Relaxed structures from a DFT study of Cl at the coincidence interface of Mo(110) with Si-terminated 3C-SiC(111)

They can include metastable forms and reference structures, such as a clean host or a free molecule. Learned potentials proposed many of the starting structures, and made any amorphous part.

A slab (C40ClMo70Si40, net moment 9.8 μB), relaxed in r2SCAN with the first 32 atoms held:
151
Lattice="-2.7286 7.7175 0 -10.9142 0 0 0 0 34.14" pbc="T T F"
Si -5.492 0.038 13.994
Si -0.035 0.038 13.994
Si -10.912 3.148 14.042
Si -5.455 3.148 14.042
Si -8.202 4.701 14.045
Si -2.745 4.701 14.045
Si -10.917 6.227 13.978
Si -5.46 6.227 13.978
Si -8.182 1.572 14.055
Si -2.725 1.572 14.055
C -7.278 0.025 14.513
C -1.821 0.025 14.513
C -10.006 4.699 14.537
C -4.549 4.699 14.537
C -12.711 6.24 14.628
C -7.254 6.24 14.628
C -7.26 3.145 14.731
C -1.803 3.145 14.731
C -10.028 1.592 14.758
C -4.571 1.592 14.758
Mo -12.339 5.031 16.548
Mo -6.882 5.031 16.548
Mo -11.343 2.441 16.65
Mo -8.581 2.448 16.601
Mo -5.886 2.441 16.65
Mo -3.124 2.448 16.601
Mo -13.046 7.61 16.584
Mo -10.358 7.602 16.65
Mo -7.589 7.61 16.584
Mo -4.901 7.602 16.65
Mo -9.587 5.02 16.657
Mo -4.13 5.02 16.657
Si -5.509 0.048 6.498
Si -0.052 0.048 6.498
Si -8.241 1.59 6.499
Si -2.784 1.59 6.499
Si -10.969 3.135 6.498
Si -5.512 3.135 6.498
Si -8.238 4.677 6.498
Si -2.781 4.677 6.498
Si -10.966 6.221 6.497
Si -5.508 6.221 6.497
C -7.32 0.047 7.096
C -1.863 0.047 7.096
C -10.052 1.593 7.099
C -4.595 1.593 7.099
C -7.323 3.133 7.097
C -1.866 3.133 7.097
C -10.049 4.678 7.096
C -4.592 4.678 7.096
C -12.776 6.221 7.095
C -7.319 6.221 7.094
Si -7.312 0.047 8.998
Si -1.855 0.047 8.998
Si -10.045 1.594 9.001
Si -4.588 1.594 9.001
Si -7.317 3.133 8.999
Si -1.86 3.133 8.999
Si -10.041 4.678 8.998
Si -4.584 4.678 8.998
Si -12.767 6.221 8.997
Si -7.31 6.221 8.997
C -9.122 0.053 9.605
C -3.665 0.053 9.605
C -6.401 1.59 9.618
C -0.944 1.59 9.618
C -9.128 3.137 9.62
C -3.671 3.137 9.62
C -11.853 4.672 9.606
C -6.395 4.672 9.606
C -9.118 6.221 9.61
C -3.661 6.221 9.61
Si -9.112 0.05 11.498
Si -3.654 0.05 11.498
Si -6.395 1.593 11.516
Si -0.938 1.593 11.516
Si -9.121 3.14 11.52
Si -3.664 3.139 11.52
Si -11.844 4.674 11.501
Si -6.387 4.675 11.501
Si -9.115 6.217 11.507
Si -3.658 6.217 11.507
C -10.913 0.052 12.11
C -5.456 0.052 12.11
C -8.213 1.604 12.143
C -2.756 1.604 12.143
C -10.937 3.124 12.138
C -5.48 3.124 12.138
C -8.185 4.675 12.131
C -2.728 4.674 12.131
C -10.934 6.219 12.081
C -5.477 6.219 12.081
Mo -9.497 1.162 18.832
Mo -6.76 1.181 18.795
Mo -4.039 1.161 18.833
Mo -1.303 1.178 18.794
Mo -10.442 3.727 18.786
Mo -7.707 3.747 18.819
Mo -4.984 3.729 18.781
Mo -2.247 3.747 18.823
Mo -11.346 6.301 18.824
Mo -8.591 6.316 18.835
Mo -5.892 6.3 18.827
Mo -3.131 6.315 18.839
Mo -11.332 2.454 21.039
Mo -8.604 2.454 21.035
Mo -5.871 2.452 21.036
Mo -3.145 2.454 21.017
Mo -12.23 5.02 21.046
Mo -6.778 5.028 21.027
Mo -13.147 7.597 21.028
Mo -7.701 7.604 21.038
Mo -9.512 5.038 21.053
Mo -4.05 5.033 21.052
Mo -10.425 7.587 21.059
Mo -4.963 7.599 21.06
Mo -5.882 6.319 23.25
Mo -9.517 1.17 23.277
Mo -6.781 1.153 23.269
Mo -4.058 1.158 23.281
Mo -1.321 1.169 23.257
Mo -7.693 3.741 23.267
Mo -4.958 3.738 23.255
Mo -2.221 3.746 23.276
Mo -10.421 3.761 23.277
Mo -11.332 6.325 23.287
Mo -8.603 6.307 23.284
Mo -3.136 6.311 23.261
Mo -8.578 2.48 25.434
Mo -4.069 5.011 25.447
Mo -5.891 2.449 25.483
Mo -3.134 2.445 25.513
Mo -11.306 2.453 25.525
Mo -12.256 5.044 25.548
Mo -9.522 5.041 25.519
Mo -6.791 5.041 25.493
Mo -13.135 7.596 25.524
Mo -10.426 7.602 25.526
Mo -7.694 7.595 25.541
Mo -4.943 7.589 25.505
Mo -3.997 1.189 27.576
Mo -6.85 1.312 27.576
Mo -10.368 3.607 27.556
Mo -7.61 3.69 27.602
Mo -2.307 3.745 27.582
Mo -4.996 3.785 27.609
Mo -5.769 6.294 27.613
Mo -9.544 1.241 27.658
Mo -1.364 1.183 27.676
Mo -3.253 6.288 27.684
Cl -10.773 0.143 29.544

A slab (C40ClMo69Si40, net moment 9.8 μB), relaxed in r2SCAN with the first 32 atoms held:
150
Lattice="-2.7286 7.7175 0 -10.9142 0 0 0 0 34.14" pbc="T T F"
Si -5.492 0.038 13.994
Si -0.035 0.038 13.994
Si -10.912 3.148 14.042
Si -5.455 3.148 14.042
Si -8.202 4.701 14.045
Si -2.745 4.701 14.045
Si -10.917 6.227 13.978
Si -5.46 6.227 13.978
Si -8.182 1.572 14.055
Si -2.725 1.572 14.055
C -7.278 0.025 14.513
C -1.821 0.025 14.513
C -10.006 4.699 14.537
C -4.549 4.699 14.537
C -12.711 6.24 14.628
C -7.254 6.24 14.628
C -7.26 3.145 14.731
C -1.803 3.145 14.731
C -10.028 1.592 14.758
C -4.571 1.592 14.758
Mo -12.339 5.031 16.548
Mo -6.882 5.031 16.548
Mo -11.343 2.441 16.65
Mo -8.581 2.448 16.601
Mo -5.886 2.441 16.65
Mo -3.124 2.448 16.601
Mo -13.046 7.61 16.584
Mo -10.358 7.602 16.65
Mo -7.589 7.61 16.584
Mo -4.901 7.602 16.65
Mo -9.587 5.02 16.657
Mo -4.13 5.02 16.657
Si -5.509 0.048 6.498
Si -0.052 0.048 6.498
Si -8.241 1.59 6.499
Si -2.784 1.59 6.499
Si -10.969 3.135 6.498
Si -5.512 3.135 6.498
Si -8.238 4.677 6.498
Si -2.781 4.677 6.498
Si -10.966 6.221 6.497
Si -5.508 6.221 6.497
C -7.32 0.047 7.096
C -1.863 0.047 7.096
C -10.052 1.593 7.099
C -4.595 1.593 7.099
C -7.323 3.133 7.098
C -1.866 3.133 7.098
C -10.049 4.678 7.096
C -4.592 4.678 7.096
C -12.776 6.221 7.095
C -7.319 6.221 7.095
Si -7.312 0.047 8.998
Si -1.855 0.047 8.998
Si -10.045 1.594 9.001
Si -4.588 1.594 9.001
Si -7.317 3.133 8.999
Si -1.86 3.133 8.999
Si -10.041 4.678 8.998
Si -4.584 4.678 8.998
Si -12.767 6.221 8.997
Si -7.31 6.221 8.997
C -9.122 0.053 9.605
C -3.665 0.053 9.605
C -6.401 1.59 9.618
C -0.944 1.59 9.618
C -9.128 3.137 9.62
C -3.671 3.137 9.62
C -11.853 4.672 9.606
C -6.395 4.672 9.606
C -9.118 6.221 9.61
C -3.661 6.221 9.61
Si -9.112 0.05 11.498
Si -3.654 0.05 11.498
Si -6.395 1.593 11.516
Si -0.938 1.593 11.516
Si -9.121 3.14 11.52
Si -3.664 3.139 11.52
Si -11.844 4.675 11.501
Si -6.387 4.675 11.501
Si -9.115 6.217 11.507
Si -3.658 6.217 11.507
C -10.913 0.052 12.11
C -5.456 0.053 12.11
C -8.213 1.604 12.143
C -2.756 1.604 12.143
C -10.937 3.124 12.138
C -5.48 3.124 12.138
C -8.185 4.675 12.131
C -2.728 4.674 12.131
C -10.934 6.219 12.081
C -5.477 6.219 12.081
Mo -9.498 1.16 18.832
Mo -6.762 1.178 18.798
Mo -4.04 1.158 18.833
Mo -1.303 1.176 18.794
Mo -10.441 3.725 18.784
Mo -7.708 3.745 18.821
Mo -4.984 3.725 18.78
Mo -2.249 3.744 18.824
Mo -11.349 6.298 18.821
Mo -8.592 6.315 18.837
Mo -5.893 6.296 18.825
Mo -3.133 6.311 18.841
Mo -11.336 2.449 21.041
Mo -5.871 2.444 21.033
Mo -3.145 2.448 21.017
Mo -8.61 2.453 21.037
Mo -12.226 5.012 21.048
Mo -9.515 5.037 21.049
Mo -6.779 5.02 21.019
Mo -13.151 7.594 21.026
Mo -7.698 7.594 21.042
Mo -4.058 5.03 21.055
Mo -10.428 7.584 21.057
Mo -4.964 7.596 21.065
Mo -6.783 1.143 23.26
Mo -9.515 1.165 23.268
Mo -4.059 1.156 23.28
Mo -1.325 1.165 23.268
Mo -10.433 3.741 23.291
Mo -7.693 3.741 23.26
Mo -4.96 3.735 23.257
Mo -2.224 3.738 23.271
Mo -11.338 6.317 23.288
Mo -8.609 6.295 23.272
Mo -5.88 6.327 23.268
Mo -3.134 6.304 23.254
Mo -8.584 2.469 25.425
Mo -4.065 5.005 25.424
Mo -11.308 2.443 25.535
Mo -5.89 2.449 25.469
Mo -3.123 2.416 25.519
Mo -12.269 5.033 25.54
Mo -9.531 5.025 25.518
Mo -6.796 5.043 25.496
Mo -13.151 7.599 25.518
Mo -10.432 7.594 25.511
Mo -4.927 7.575 25.505
Mo -7.71 7.602 25.561
Mo -4.054 1.133 27.519
Mo -6.847 1.296 27.543
Mo -10.346 3.602 27.525
Mo -9.53 1.235 27.639
Mo -7.608 3.662 27.591
Mo -4.991 3.762 27.59
Mo -2.356 3.861 27.572
Mo -5.774 6.275 27.551
Mo -3.181 6.238 27.674
Cl -13.125 7.597 29.469
